Computed properties of LaPd4Ga (Cmmm)

The starting structure is a guess, made by putting other elements into another crystal's structure, and relaxing or resizing it with learned potentials.

How was it computed?
We optimised the atoms and lattice with plane-wave r2SCAN in our DFT code, keeping the symmetry. For comparison we relaxed it with PBEsol (our DFT code), the machine-learned potential MACE-MPA-0 and the hybrid HSE12s (our DFT code).

Computing times, on virtual CPUs of a shared AMD EPYC server
Method | k-points | One run
r2SCAN (our DFT code) | 8×8×8 | 55 s on 1 CPU
r2SCAN (VASP) | 8×8×8 | not given
PBEsol (our DFT code) | 8×8×8 | 33 s on 1 CPU
r2SCAN+D3(BJ)-ATM (our DFT code) | 8×8×8 | 35 s on 1 CPU
TM (VASP) | 8×8×8 | not given
HSE12s (our DFT code) | 8×8×8 | 65 s on 8 CPUs
HSE06 (our DFT code) | 8×8×8 | 54 s on 8 CPUs
MACE-MPA-0 | n/a | under 1 s on 1 CPU
One run is the wall time to compute the 6-atom cell from scratch, at fixed geometry with those k-points, plus any analysis of its bands, orbitals and charges, which differs between methods.

HSE12s tends to make a metal's bands too wide and its moments too large, so a GGA is often nearer to measurement. HSE12s is a refit of the screened hybrid HSE06, with more exact exchange of half the range. The density of states is a broadened average over interpolated bands, and can be 20% or more from the value at the Fermi level itself.

Where are the atoms?
data_LaPd4Ga
_symmetry_space_group_name_H-M 'Cmmm'
_symmetry_Int_Tables_number 65
_cell_length_a 5.605
_cell_length_b 8.745
_cell_length_c 4.442
_cell_angle_alpha 90
_cell_angle_beta 90
_cell_angle_gamma 90
loop_
_atom_site_label
_atom_site_fract_x
_atom_site_fract_y
_atom_site_fract_z
Ga1 0 0.5 0.5
Pd1 0.25 0.25 0.5
Pd2 0 0.3396 0
La1 0 0 0

What is known of its stability?
At 0 K, PBEsol finds no imaginary vibration at the zone centre.

What does the calculation predict?
Formation energy (eV/atom): r2SCAN gives −0.842, PBEsol gives −0.801, MACE-MPA-0 gives −0.799
Bulk modulus (GPa): PBEsol gives 141, MACE-MPA-0 gives 114, HSE12s gives 125
Density of states within 0.4 eV of E_F (states/eV per atom): r2SCAN gives 0.34, PBEsol gives 0.35, HSE12s gives 0.29
Shear modulus (GPa): PBEsol gives 49, MACE-MPA-0 gives 38, HSE12s gives 42